Relaxed structures from a DFT study of a free-standing 0.66 nm thick (0001) film of NbSi2 (P6222); 3 atomic layers

They can include metastable forms, forms that only their symmetry keeps from distorting, and reference structures, such as a clean host or a free molecule. Many lattices were held, and may come from another functional.

A film (3 Nb and 6 Si atoms), relaxed in PBEsol:
9
Lattice="4.8062 0 0 2.4031 4.1623 0 0 0 19.4" pbc="T T F"
Si 1.244 0.717 7.462
Nb 3.613 2.083 7.537
Si 5.987 3.454 7.462
Si 4.822 1.324 9.645
Si 2.416 2.862 9.646
Nb 2.418 0.019 9.74
Nb 1.225 2.078 11.767
Si 3.708 0.777 11.896
Si 3.538 3.396 11.894

A film (3 Nb and 6 Si atoms), relaxed in PBEsol:
9
Lattice="4.8062 0 0 2.4031 4.1623 0 0 0 19.4" pbc="T T F"
Si 1.183 0.742 7.482
Si 6.026 3.421 7.482
Nb 3.605 2.081 7.582
Nb 2.403 0 9.7
Si 4.806 1.31 9.7
Si 2.403 2.852 9.7
Nb 1.202 2.081 11.818
Si 3.623 0.742 11.918
Si 3.586 3.421 11.918

A film (3 Nb and 6 Si atoms), relaxed in r2SCAN:
9
Lattice="4.8062 0 0 2.4031 4.1623 0 0 0 19.4" pbc="T T F"
Si 1.253 0.716 7.458
Nb 3.594 2.07 7.528
Si 5.946 3.446 7.452
Si 4.818 1.32 9.636
Si 2.413 2.892 9.638
Nb 2.416 0.058 9.761
Nb 1.26 2.034 11.759
Si 3.743 0.809 11.918
Si 3.53 3.364 11.898
